Relaxed structures from a DFT study of N on C's site at the Si core of the basal 30° Shockley partial in SiC (P63mc)

They can include metastable forms and reference structures, such as a clean host or a free molecule. Learned potentials proposed many of the starting structures, and made any amorphous part.

The defect in the perfect supercell (C447NSi448, net moment 0.4 μB), relaxed in r2SCAN:
896
Lattice="18.6574 -20.1532 -1.5388 18.6574 20.1532 1.5388 0 0 12.3107" pbc="T T T"
Si 17.765 -17.633 0
C 17.768 -15.744 -0.002
Si 15.989 -15.115 -0.002
Si 21.321 -15.115 -0.002
C 15.992 -13.229 0
C 21.322 -13.229 -0.001
Si 14.214 -12.596 0
Si 19.546 -12.596 0
Si 24.877 -12.596 0
C 14.216 -10.702 0.001
C 19.546 -10.703 0.001
C 24.877 -10.703 0.001
Si 10.662 -10.078 0.001
Si 15.992 -10.078 0.001
Si 21.323 -10.077 0.001
Si 26.654 -10.078 0.001
C 10.661 -8.189 0
C 15.992 -8.19 0
C 21.323 -8.19 0
C 26.653 -8.189 0
Si 7.108 -7.559 0
Si 12.438 -7.559 0
Si 17.769 -7.558 0
Si 23.099 -7.558 0
Si 28.43 -7.559 0
C 7.105 -5.663 -0.001
C 12.437 -5.664 -0.001
C 17.768 -5.664 -0.001
C 23.099 -5.664 -0.001
C 28.43 -5.664 -0.001
Si 5.331 -5.041 -0.003
Si 10.661 -5.04 -0.001
Si 15.991 -5.04 -0.001
Si 21.322 -5.04 -0.001
Si 26.652 -5.04 -0.001
Si 31.981 -5.041 -0.001
C 10.66 -3.151 0
C 15.992 -3.151 0
C 21.323 -3.151 0
C 26.654 -3.151 0
C 31.984 -3.151 0.001
C 5.328 -3.15 0
Si 3.557 -2.524 -0.007
Si 8.885 -2.52 0
Si 14.215 -2.52 0
Si 19.546 -2.52 0
Si 24.876 -2.52 0
Si 30.206 -2.52 0.001
C 3.536 -0.628 0.007
C 8.883 -0.626 0.001
C 14.215 -0.625 0.001
C 19.546 -0.625 0.001
C 24.878 -0.625 0.001
C 30.21 -0.625 0.002
C 35.554 -0.628 0.017
Si 5.331 0.002 0.004
Si 10.662 -0.001 0.001
Si 15.992 -0.001 0
Si 21.323 -0.001 0.001
Si 26.654 -0.001 0.002
Si 31.983 0.001 0.003
C 18.666 -18.282 1.527
Si 20.437 -17.631 1.543
C 15.103 -15.741 1.537
C 20.433 -15.743 1.536
Si 18.657 -15.115 1.536
C 13.327 -13.228 1.539
C 18.657 -13.23 1.538
C 23.987 -13.23 1.537
Si 16.88 -12.596 1.539
Si 22.211 -12.596 1.538
C 11.55 -10.702 1.54
C 16.881 -10.703 1.54
C 22.212 -10.703 1.539
Si 13.327 -10.078 1.54
Si 18.658 -10.078 1.54
Si 23.989 -10.078 1.539
C 7.996 -8.189 1.539
C 13.327 -8.19 1.539
C 18.657 -8.19 1.539
C 23.988 -8.19 1.539
C 29.319 -8.189 1.539
Si 9.773 -7.559 1.539
Si 15.104 -7.558 1.539
Si 20.434 -7.558 1.539
Si 25.765 -7.558 1.539
C 9.771 -5.663 1.538
C 15.103 -5.664 1.538
C 20.433 -5.664 1.538
C 25.764 -5.664 1.538
C 31.095 -5.663 1.538
Si 7.996 -5.04 1.537
Si 13.326 -5.04 1.538
Si 18.657 -5.04 1.538
Si 23.987 -5.04 1.538
Si 29.317 -5.04 1.538
C 7.994 -3.151 1.538
C 13.326 -3.151 1.538
C 18.657 -3.151 1.539
C 23.988 -3.151 1.539
C 29.319 -3.151 1.54
Si 6.22 -2.52 1.539
Si 11.55 -2.52 1.539
Si 16.88 -2.52 1.539
Si 22.211 -2.52 1.539
Si 27.541 -2.52 1.54
Si 32.868 -2.521 1.54
N 0.891 -0.628 1.542
C 6.216 -0.626 1.54
C 11.549 -0.625 1.54
C 16.881 -0.625 1.539
C 22.212 -0.625 1.54
C 27.544 -0.625 1.541
C 32.877 -0.625 1.542
Si 2.692 0.005 1.54
Si 7.998 -0.001 1.54
Si 13.327 -0.001 1.539
Si 18.658 -0.001 1.54
Si 23.989 -0.001 1.54
Si 29.32 -0.001 1.541
Si 34.644 0.005 1.542
C 2.651 1.872 1.539
C 7.994 1.887 1.538
C 13.326 1.887 1.538
C 18.657 1.888 1.539
C 23.988 1.888 1.54
C 29.319 1.888 1.54
C 34.65 1.888 1.54
Si 4.445 2.513 1.538
Si 9.774 2.518 1.538
Si 15.104 2.518 1.538
Si 20.434 2.518 1.539
Si 25.765 2.518 1.54
Si 31.094 2.519 1.54
C 4.436 4.406 1.536
C 9.771 4.413 1.537
C 15.102 4.413 1.538
C 20.434 4.414 1.538
C 25.764 4.413 1.538
C 31.095 4.413 1.538
Si 7.995 5.037 1.537
Si 13.326 5.037 1.538
Si 18.657 5.037 1.538
Si 23.987 5.037 1.538
Si 29.317 5.037 1.538
C 7.995 6.925 1.538
C 13.327 6.926 1.539
C 18.657 6.927 1.539
C 23.988 6.926 1.539
C 29.319 6.926 1.539
Si 11.55 7.557 1.539
Si 16.88 7.557 1.539
Si 22.211 7.557 1.539
Si 27.541 7.557 1.539
C 11.551 9.451 1.54
C 16.881 9.453 1.54
C 22.212 9.452 1.54
C 27.542 9.452 1.54
Si 13.327 10.075 1.54
Si 18.658 10.075 1.54
Si 23.988 10.075 1.54
C 13.327 11.964 1.539
C 18.658 11.967 1.54
C 23.987 11.966 1.54
Si 15.103 12.594 1.539
Si 20.434 12.594 1.539
C 15.103 14.49 1.537
C 20.433 14.494 1.537
Si 18.659 15.112 1.54
C 18.662 17.023 1.546
Si 16.874 17.63 1.542
Si 17.769 -17.64 3.08
C 17.77 -15.747 3.072
Si 15.991 -15.117 3.075
Si 21.323 -15.115 3.077
C 15.993 -13.23 3.077
C 21.322 -13.228 3.077
Si 14.215 -12.597 3.078
Si 19.546 -12.596 3.078
Si 24.877 -12.597 3.077
C 14.216 -10.703 3.079
C 19.546 -10.703 3.078
C 24.877 -10.703 3.078
Si 10.662 -10.078 3.079
Si 15.992 -10.078 3.078
Si 21.323 -10.078 3.078
Si 26.654 -10.078 3.078
C 10.661 -8.189 3.078
C 15.992 -8.19 3.078
C 21.323 -8.19 3.078
C 26.653 -8.189 3.078
Si 7.108 -7.559 3.077
Si 12.438 -7.559 3.077
Si 17.769 -7.558 3.078
Si 23.1 -7.558 3.078
Si 28.43 -7.559 3.078
C 7.105 -5.663 3.076
C 12.437 -5.664 3.076
C 17.768 -5.664 3.077
C 23.099 -5.664 3.077
C 28.43 -5.664 3.077
Si 5.331 -5.041 3.078
Si 10.661 -5.04 3.076
Si 15.991 -5.04 3.077
Si 21.322 -5.039 3.077
Si 26.652 -5.04 3.077
Si 31.982 -5.041 3.077
C 10.66 -3.151 3.077
C 15.992 -3.151 3.077
C 21.323 -3.151 3.078
C 26.654 -3.151 3.078
C 31.984 -3.151 3.079
C 5.328 -3.15 3.077
Si 3.557 -2.524 3.085
Si 8.885 -2.52 3.077
Si 14.215 -2.52 3.077
Si 19.546 -2.52 3.078
Si 24.876 -2.52 3.078
Si 30.206 -2.52 3.079
C 3.535 -0.628 3.075
C 8.883 -0.626 3.078
C 14.215 -0.625 3.078
C 19.546 -0.625 3.078
C 24.878 -0.625 3.079
C 30.21 -0.625 3.08
C 35.554 -0.628 3.067
Si 5.331 0.002 3.076
Si 10.662 -0.001 3.078
Si 15.992 -0.001 3.078
Si 21.323 -0.001 3.079
Si 26.654 -0.001 3.079
Si 31.984 0.001 3.08
Si 37.303 0.006 3.102
C 5.328 1.886 3.077
C 10.661 1.887 3.077
C 15.992 1.888 3.078
C 21.323 1.888 3.078
C 26.654 1.887 3.079
C 31.985 1.887 3.079
Si 7.108 2.519 3.077
Si 12.438 2.519 3.077
Si 17.769 2.518 3.078
Si 23.099 2.518 3.078
Si 28.429 2.519 3.079
Si 33.757 2.521 3.079
C 7.105 4.412 3.075
C 12.437 4.413 3.076
C 17.768 4.414 3.077
C 23.099 4.413 3.077
C 28.43 4.413 3.077
Si 5.329 5.036 3.076
Si 10.661 5.037 3.076
Si 15.991 5.037 3.077
Si 21.322 5.037 3.077
Si 26.652 5.037 3.077
Si 31.982 5.038 3.077
C 10.661 6.926 3.077
C 15.992 6.926 3.078
C 21.323 6.926 3.078
C 26.653 6.926 3.078
Si 8.885 7.557 3.077
Si 14.215 7.557 3.078
Si 19.546 7.557 3.078
Si 24.876 7.557 3.078
Si 30.207 7.557 3.078
C 8.885 9.451 3.079
C 14.216 9.452 3.079
C 19.547 9.453 3.079
C 24.877 9.452 3.079
Si 10.662 10.075 3.079
Si 15.992 10.075 3.079
Si 21.324 10.075 3.079
Si 26.654 10.075 3.079
C 15.993 11.966 3.078
C 21.323 11.966 3.078
Si 12.438 12.594 3.078
Si 17.769 12.594 3.078
Si 23.099 12.595 3.078
C 17.768 14.494 3.076
C 23.095 14.496 3.076
Si 15.988 15.11 3.076
Si 21.319 15.111 3.076
C 15.991 17.002 3.078
C 21.315 17.022 3.077
Si 19.547 17.61 3.079
C 18.66 -18.268 4.616
Si 20.435 -17.632 4.619
C 15.104 -15.741 4.614
C 20.434 -15.741 4.614
Si 18.657 -15.117 4.614
C 13.327 -13.228 4.617
C 18.657 -13.23 4.615
C 23.988 -13.228 4.616
Si 16.88 -12.596 4.617
Si 22.212 -12.595 4.616
C 11.55 -10.702 4.617
C 16.881 -10.703 4.617
C 22.212 -10.702 4.617
Si 13.327 -10.078 4.617
Si 18.658 -10.078 4.617
Si 23.989 -10.078 4.617
C 7.996 -8.189 4.616
C 13.327 -8.19 4.617
C 18.657 -8.19 4.617
C 23.988 -8.19 4.617
C 29.319 -8.189 4.617
Si 9.773 -7.559 4.616
Si 15.104 -7.558 4.616
Si 20.434 -7.558 4.616
Si 25.765 -7.558 4.617
C 9.771 -5.663 4.615
C 15.103 -5.664 4.615
C 20.434 -5.664 4.615
C 25.765 -5.664 4.616
C 31.095 -5.663 4.616
Si 7.996 -5.04 4.615
Si 13.326 -5.04 4.615
Si 18.657 -5.04 4.616
Si 23.987 -5.04 4.616
Si 29.317 -5.04 4.616
C 7.994 -3.151 4.615
C 13.326 -3.151 4.616
C 18.657 -3.151 4.616
C 23.988 -3.151 4.617
C 29.319 -3.151 4.617
Si 6.22 -2.52 4.618
Si 11.55 -2.52 4.616
Si 16.88 -2.52 4.616
Si 22.211 -2.52 4.617
Si 27.542 -2.52 4.617
Si 32.871 -2.52 4.617
C 0.896 -0.628 4.602
C 6.213 -0.626 4.616
C 11.549 -0.625 4.617
C 16.881 -0.625 4.617
C 22.212 -0.625 4.618
C 27.544 -0.625 4.618
C 32.881 -0.625 4.615
Si 2.671 0.005 4.625
Si 7.996 -0.001 4.616
Si 13.327 -0.001 4.617
Si 18.658 -0.001 4.617
Si 23.989 -0.001 4.618
Si 29.32 -0.001 4.619
Si 34.654 0.001 4.62
C 2.666 1.888 4.617
C 7.994 1.887 4.615
C 13.326 1.887 4.616
C 18.657 1.888 4.617
C 23.988 1.888 4.617
C 29.32 1.887 4.618
C 34.652 1.886 4.615
Si 4.446 2.52 4.618
Si 9.773 2.518 4.616
Si 15.104 2.518 4.616
Si 20.434 2.518 4.617
Si 25.765 2.518 4.617
Si 31.095 2.519 4.618
C 4.441 4.412 4.614
C 9.771 4.413 4.615
C 15.103 4.413 4.615
C 20.433 4.413 4.616
C 25.764 4.413 4.616
C 31.095 4.413 4.615
Si 7.995 5.037 4.615
Si 13.326 5.037 4.615
Si 18.657 5.037 4.616
Si 23.987 5.037 4.616
Si 29.317 5.037 4.616
C 7.995 6.925 4.616
C 13.326 6.926 4.616
C 18.657 6.927 4.617
C 23.988 6.926 4.617
C 29.319 6.926 4.617
Si 11.55 7.557 4.616
Si 16.88 7.557 4.617
Si 22.211 7.557 4.617
Si 27.541 7.557 4.617
C 11.551 9.452 4.617
C 16.881 9.453 4.618
C 22.212 9.452 4.617
C 27.542 9.451 4.617
Si 13.327 10.075 4.617
Si 18.658 10.075 4.618
Si 23.989 10.075 4.617
C 13.327 11.965 4.617
C 18.658 11.967 4.616
C 23.987 11.966 4.616
Si 15.103 12.594 4.617
Si 20.434 12.594 4.616
C 15.103 14.49 4.615
C 20.433 14.494 4.614
Si 18.659 15.112 4.612
C 18.662 17.023 4.611
Si 16.873 17.63 4.616
Si 17.769 -17.634 6.155
C 17.769 -15.742 6.153
Si 15.991 -15.116 6.154
Si 21.323 -15.114 6.153
C 15.992 -13.229 6.155
C 21.322 -13.228 6.155
Si 14.215 -12.596 6.156
Si 19.545 -12.597 6.155
Si 24.877 -12.596 6.155
C 14.216 -10.702 6.156
C 19.546 -10.703 6.156
C 24.877 -10.702 6.156
Si 10.662 -10.078 6.156
Si 15.992 -10.078 6.156
Si 21.323 -10.078 6.156
Si 26.654 -10.078 6.156
C 10.661 -8.189 6.155
C 15.992 -8.19 6.155
C 21.323 -8.19 6.155
C 26.654 -8.189 6.156
Si 7.108 -7.559 6.155
Si 12.438 -7.559 6.155
Si 17.769 -7.558 6.155
Si 23.099 -7.558 6.155
Si 28.43 -7.558 6.156
C 7.106 -5.664 6.154
C 12.437 -5.664 6.154
C 17.768 -5.664 6.154
C 23.099 -5.664 6.154
C 28.43 -5.663 6.155
Si 5.332 -5.041 6.155
Si 10.661 -5.04 6.154
Si 15.991 -5.04 6.154
Si 21.322 -5.04 6.155
Si 26.653 -5.04 6.155
Si 31.983 -5.04 6.154
C 5.33 -3.151 6.155
C 10.66 -3.151 6.155
C 15.991 -3.151 6.155
C 21.323 -3.151 6.155
C 26.654 -3.151 6.156
C 31.986 -3.15 6.156
Si 3.557 -2.521 6.158
Si 8.885 -2.52 6.155
Si 14.215 -2.52 6.155
Si 19.546 -2.52 6.155
Si 24.877 -2.52 6.156
Si 30.207 -2.52 6.156
C 3.554 -0.626 6.157
C 8.882 -0.625 6.155
C 14.215 -0.625 6.156
C 19.546 -0.625 6.156
C 24.878 -0.625 6.157
C 30.212 -0.625 6.156
C 35.543 -0.626 6.157
Si -0.001 0.002 6.158
Si 5.332 0.001 6.158
Si 10.661 -0.001 6.155
Si 15.992 -0.001 6.156
Si 21.323 -0.001 6.156
Si 26.654 -0.001 6.157
Si 31.987 0 6.157
C 5.331 1.887 6.155
C 10.66 1.887 6.155
C 15.992 1.888 6.155
C 21.323 1.888 6.156
C 26.654 1.887 6.156
C 31.986 1.887 6.156
Si 7.109 2.52 6.155
Si 12.438 2.519 6.155
Si 17.769 2.518 6.155
Si 23.099 2.518 6.156
Si 28.43 2.519 6.157
Si 33.76 2.52 6.156
C 7.106 4.413 6.153
C 12.437 4.413 6.154
C 17.768 4.414 6.154
C 23.099 4.413 6.155
C 28.43 4.413 6.155
Si 5.331 5.038 6.154
Si 10.661 5.037 6.154
Si 15.991 5.037 6.154
Si 21.322 5.037 6.155
Si 26.653 5.037 6.155
Si 31.983 5.037 6.154
C 10.661 6.926 6.155
C 15.992 6.926 6.155
C 21.322 6.926 6.155
C 26.653 6.926 6.155
Si 8.885 7.557 6.155
Si 14.215 7.557 6.155
Si 19.546 7.557 6.155
Si 24.876 7.557 6.155
Si 30.207 7.557 6.156
C 8.885 9.451 6.156
C 14.216 9.453 6.156
C 19.546 9.453 6.156
C 24.877 9.452 6.156
Si 10.662 10.075 6.156
Si 15.993 10.075 6.156
Si 21.323 10.075 6.156
Si 26.654 10.075 6.156
C 15.993 11.966 6.155
C 21.323 11.966 6.155
Si 12.438 12.595 6.156
Si 17.769 12.595 6.154
Si 23.101 12.593 6.155
C 17.77 14.497 6.151
C 23.099 14.49 6.154
Si 15.99 15.113 6.154
Si 21.324 15.109 6.156
C 15.994 17.004 6.155
C 21.323 17.001 6.156
Si 19.552 17.63 6.161
Si 18.655 -20.151 7.697
C 18.661 -18.268 7.696
Si 20.436 -17.631 7.691
C 15.104 -15.741 7.693
C 20.434 -15.74 7.692
Si 18.657 -15.117 7.692
C 13.327 -13.228 7.694
C 18.657 -13.23 7.694
C 23.988 -13.228 7.694
Si 16.88 -12.596 7.694
Si 22.212 -12.596 7.694
C 11.55 -10.702 7.695
C 16.881 -10.703 7.695
C 22.211 -10.702 7.695
Si 13.327 -10.078 7.695
Si 18.658 -10.078 7.695
Si 23.989 -10.077 7.695
C 7.996 -8.189 7.694
C 13.327 -8.19 7.694
C 18.657 -8.19 7.694
C 23.988 -8.19 7.694
C 29.319 -8.189 7.695
Si 9.773 -7.559 7.694
Si 15.104 -7.558 7.694
Si 20.434 -7.558 7.694
Si 25.765 -7.558 7.694
C 9.772 -5.664 7.693
C 15.102 -5.664 7.693
C 20.433 -5.664 7.693
C 25.764 -5.664 7.693
C 31.096 -5.663 7.693
Si 7.996 -5.041 7.693
Si 13.326 -5.04 7.693
Si 18.657 -5.04 7.693
Si 23.987 -5.04 7.693
Si 29.318 -5.04 7.694
C 7.995 -3.151 7.694
C 13.326 -3.151 7.694
C 18.657 -3.151 7.694
C 23.988 -3.151 7.694
C 29.32 -3.151 7.695
Si 6.221 -2.52 7.694
Si 11.55 -2.52 7.694
Si 16.88 -2.52 7.694
Si 22.211 -2.52 7.694
Si 27.542 -2.519 7.695
Si 32.873 -2.52 7.695
C 0.893 -0.626 7.697
C 6.218 -0.626 7.696
C 11.548 -0.625 7.695
C 16.881 -0.625 7.695
C 22.212 -0.625 7.695
C 27.545 -0.625 7.696
C 32.877 -0.625 7.697
Si 2.669 0.002 7.696
Si 7.997 -0.001 7.695
Si 13.327 -0.001 7.695
Si 18.658 -0.001 7.695
Si 23.989 -0.001 7.695
Si 29.322 -0.001 7.696
Si 34.651 0 7.697
C 2.667 1.887 7.694
C 7.996 1.887 7.694
C 13.326 1.887 7.694
C 18.657 1.888 7.694
C 23.988 1.888 7.695
C 29.32 1.887 7.696
C 34.652 1.886 7.695
Si 4.445 2.519 7.694
Si 9.774 2.518 7.694
Si 15.104 2.518 7.694
Si 20.434 2.518 7.694
Si 25.765 2.518 7.695
Si 31.096 2.518 7.695
C 4.441 4.413 7.692
C 9.771 4.413 7.692
C 15.102 4.413 7.693
C 20.433 4.413 7.693
C 25.764 4.413 7.694
C 31.096 4.412 7.693
Si 7.996 5.038 7.692
Si 13.326 5.037 7.693
Si 18.657 5.037 7.694
Si 23.987 5.037 7.694
Si 29.318 5.037 7.694
C 7.996 6.926 7.694
C 13.326 6.926 7.694
C 18.657 6.927 7.694
C 23.988 6.926 7.694
C 29.319 6.925 7.694
Si 11.55 7.557 7.694
Si 16.88 7.557 7.694
Si 22.211 7.556 7.694
Si 27.542 7.557 7.694
C 11.551 9.452 7.695
C 16.881 9.453 7.695
C 22.212 9.452 7.695
C 27.542 9.451 7.695
Si 13.327 10.075 7.695
Si 18.658 10.075 7.695
Si 23.989 10.074 7.695
C 13.327 11.965 7.694
C 18.657 11.967 7.694
C 23.988 11.964 7.694
Si 15.103 12.595 7.694
Si 20.434 12.593 7.694
C 15.104 14.491 7.692
C 20.434 14.49 7.693
Si 18.658 15.113 7.694
C 18.659 17.004 7.694
Si 16.881 17.633 7.696
Si 17.769 -17.64 9.232
C 17.77 -15.747 9.234
Si 15.991 -15.117 9.232
Si 21.323 -15.115 9.23
C 15.993 -13.23 9.233
C 21.322 -13.228 9.233
Si 14.215 -12.597 9.233
Si 19.546 -12.596 9.233
Si 24.877 -12.597 9.233
C 14.216 -10.703 9.234
C 19.546 -10.703 9.234
C 24.877 -10.703 9.234
Si 10.662 -10.078 9.234
Si 15.992 -10.078 9.234
Si 21.323 -10.078 9.234
Si 26.654 -10.078 9.234
C 10.661 -8.189 9.233
C 15.992 -8.19 9.233
C 21.323 -8.19 9.233
C 26.654 -8.189 9.233
Si 7.108 -7.559 9.233
Si 12.438 -7.559 9.233
Si 17.769 -7.558 9.233
Si 23.1 -7.558 9.233
Si 28.43 -7.559 9.233
C 7.106 -5.664 9.231
C 12.437 -5.664 9.232
C 17.768 -5.664 9.232
C 23.099 -5.664 9.232
C 28.43 -5.664 9.232
Si 5.332 -5.041 9.231
Si 10.661 -5.04 9.232
Si 15.991 -5.04 9.232
Si 21.322 -5.039 9.232
Si 26.653 -5.04 9.232
Si 31.983 -5.04 9.233
C 5.33 -3.151 9.232
C 10.66 -3.151 9.233
C 15.991 -3.151 9.233
C 21.323 -3.151 9.233
C 26.654 -3.151 9.233
C 31.986 -3.15 9.234
Si 3.557 -2.521 9.231
Si 8.885 -2.52 9.233
Si 14.215 -2.52 9.233
Si 19.546 -2.52 9.233
Si 24.877 -2.52 9.233
Si 30.207 -2.52 9.234
C 3.554 -0.626 9.236
C 8.882 -0.625 9.235
C 14.215 -0.625 9.233
C 19.546 -0.625 9.234
C 24.878 -0.625 9.234
C 30.212 -0.625 9.236
C 35.542 -0.626 9.238
Si 5.332 0.001 9.233
Si 10.661 -0.001 9.234
Si 15.992 -0.001 9.233
Si 21.323 -0.001 9.234
Si 26.654 -0.001 9.235
Si 31.987 0 9.236
C 5.331 1.887 9.232
C 10.661 1.887 9.233
C 15.992 1.888 9.233
C 21.323 1.888 9.233
C 26.654 1.887 9.234
C 31.986 1.887 9.235
Si 7.109 2.52 9.232
Si 12.438 2.519 9.233
Si 17.769 2.518 9.233
Si 23.099 2.518 9.233
Si 28.43 2.519 9.234
Si 33.76 2.519 9.233
C 7.106 4.413 9.231
C 12.437 4.413 9.232
C 17.768 4.414 9.232
C 23.099 4.413 9.232
C 28.43 4.413 9.232
Si 5.331 5.038 9.23
Si 10.661 5.037 9.232
Si 15.991 5.037 9.232
Si 21.322 5.037 9.232
Si 26.653 5.037 9.232
Si 31.983 5.037 9.232
C 10.661 6.926 9.233
C 15.992 6.926 9.233
C 21.322 6.926 9.233
C 26.653 6.926 9.233
Si 8.885 7.557 9.233
Si 14.215 7.557 9.233
Si 19.546 7.557 9.233
Si 24.877 7.557 9.233
Si 30.207 7.557 9.233
C 8.885 9.451 9.234
C 14.216 9.452 9.234
C 19.546 9.453 9.234
C 24.877 9.452 9.234
Si 10.662 10.075 9.234
Si 15.992 10.075 9.234
Si 21.323 10.074 9.234
Si 26.654 10.075 9.234
C 15.993 11.965 9.233
C 21.323 11.964 9.233
Si 12.438 12.595 9.233
Si 17.769 12.595 9.233
Si 23.1 12.593 9.233
C 17.769 14.492 9.232
C 23.099 14.489 9.231
Si 15.991 15.113 9.232
Si 21.324 15.111 9.232
C 15.994 17.003 9.234
C 21.323 17.002 9.233
Si 19.549 17.632 9.234
C 18.665 -18.281 10.784
Si 20.436 -17.632 10.767
C 15.103 -15.74 10.77
C 20.433 -15.744 10.77
Si 18.657 -15.115 10.77
C 13.327 -13.228 10.772
C 18.657 -13.23 10.772
C 23.987 -13.229 10.772
Si 16.88 -12.596 10.772
Si 22.212 -12.596 10.771
C 11.55 -10.702 10.773
C 16.881 -10.703 10.773
C 22.212 -10.703 10.773
Si 13.327 -10.078 10.773
Si 18.658 -10.078 10.772
Si 23.989 -10.077 10.773
C 7.996 -8.189 10.772
C 13.327 -8.19 10.772
C 18.657 -8.19 10.772
C 23.988 -8.19 10.772
C 29.319 -8.189 10.772
Si 9.773 -7.559 10.772
Si 15.104 -7.558 10.772
Si 20.434 -7.558 10.772
Si 25.765 -7.558 10.772
C 9.771 -5.663 10.771
C 15.103 -5.664 10.771
C 20.433 -5.664 10.771
C 25.765 -5.664 10.771
C 31.095 -5.663 10.771
Si 7.996 -5.04 10.77
Si 13.326 -5.04 10.771
Si 18.657 -5.04 10.771
Si 23.987 -5.04 10.771
Si 29.317 -5.04 10.771
C 7.994 -3.151 10.772
C 13.326 -3.151 10.771
C 18.657 -3.151 10.772
C 23.988 -3.151 10.772
C 29.319 -3.151 10.772
Si 6.22 -2.52 10.771
Si 11.55 -2.52 10.772
Si 16.88 -2.52 10.772
Si 22.211 -2.52 10.772
Si 27.542 -2.52 10.773
Si 32.872 -2.52 10.774
C 0.896 -0.628 10.792
C 6.213 -0.626 10.776
C 11.549 -0.625 10.773
C 16.881 -0.625 10.772
C 22.212 -0.625 10.773
C 27.544 -0.625 10.774
C 32.881 -0.625 10.779
Si 2.671 0.005 10.768
Si 7.996 -0.001 10.774
Si 13.327 -0.001 10.772
Si 18.658 -0.001 10.772
Si 23.989 -0.001 10.773
Si 29.32 -0.001 10.774
Si 34.654 0.001 10.773
C 2.666 1.888 10.771
C 7.994 1.887 10.772
C 13.326 1.887 10.772
C 18.657 1.888 10.772
C 23.988 1.888 10.772
C 29.32 1.887 10.773
C 34.652 1.886 10.775
Si 4.446 2.521 10.769
Si 9.773 2.518 10.771
Si 15.104 2.518 10.771
Si 20.434 2.518 10.772
Si 25.765 2.518 10.772
Si 31.095 2.519 10.773
C 4.441 4.412 10.769
C 9.771 4.413 10.77
C 15.103 4.413 10.771
C 20.433 4.413 10.771
C 25.764 4.413 10.771
C 31.095 4.413 10.771
Si 7.995 5.037 10.77
Si 13.326 5.037 10.771
Si 18.657 5.037 10.771
Si 23.987 5.037 10.771
Si 29.317 5.037 10.771
C 7.995 6.925 10.771
C 13.327 6.926 10.772
C 18.657 6.927 10.772
C 23.988 6.926 10.772
C 29.319 6.926 10.772
Si 11.55 7.557 10.772
Si 16.88 7.557 10.772
Si 22.211 7.556 10.772
Si 27.541 7.557 10.772
C 11.551 9.452 10.773
C 16.881 9.452 10.773
C 22.212 9.452 10.773
C 27.542 9.451 10.773
Si 13.327 10.075 10.773
Si 18.657 10.075 10.773
Si 23.989 10.075 10.773
C 13.327 11.965 10.772
C 18.657 11.967 10.773
C 23.988 11.964 10.772
Si 15.103 12.595 10.772
Si 20.434 12.593 10.771
C 15.104 14.491 10.771
C 20.434 14.49 10.77
Si 18.658 15.112 10.77
C 18.659 17.004 10.773
Si 16.881 17.633 10.772
Si 37.303 0.007 12.291
C 5.328 1.886 12.31
C 10.661 1.887 12.31
C 15.992 1.888 12.311
C 21.323 1.888 12.311
C 26.654 1.887 12.312
C 31.985 1.887 12.312
Si 7.108 2.519 12.31
Si 12.438 2.519 12.31
Si 17.769 2.518 12.311
Si 23.099 2.518 12.311
Si 28.429 2.519 12.311
Si 33.757 2.521 12.311
C 7.105 4.412 12.309
C 12.437 4.413 12.309
C 17.768 4.414 12.31
C 23.099 4.413 12.31
C 28.43 4.413 12.31
Si 5.33 5.036 12.308
Si 10.661 5.037 12.309
Si 15.991 5.037 12.31
Si 21.322 5.037 12.31
Si 26.652 5.037 12.31
Si 31.982 5.038 12.31
C 10.661 6.926 12.31
C 15.992 6.926 12.311
C 21.322 6.926 12.311
C 26.653 6.926 12.311
Si 8.885 7.557 12.31
Si 14.215 7.557 12.311
Si 19.546 7.557 12.311
Si 24.876 7.557 12.311
Si 30.207 7.557 12.311
C 8.885 9.451 12.312
C 14.216 9.453 12.312
C 19.546 9.453 12.312
C 24.877 9.452 12.312
Si 10.662 10.075 12.312
Si 15.993 10.075 12.312
Si 21.323 10.075 12.312
Si 26.654 10.075 12.312
C 15.993 11.966 12.311
C 21.323 11.966 12.311
Si 12.438 12.595 12.311
Si 17.769 12.595 12.312
Si 23.101 12.593 12.31
C 17.77 14.497 12.312
C 23.099 14.49 12.309
Si 15.99 15.113 12.31
Si 21.324 15.109 12.306
C 15.994 17.004 12.313
C 21.323 17.001 12.309
Si 19.552 17.63 12.306
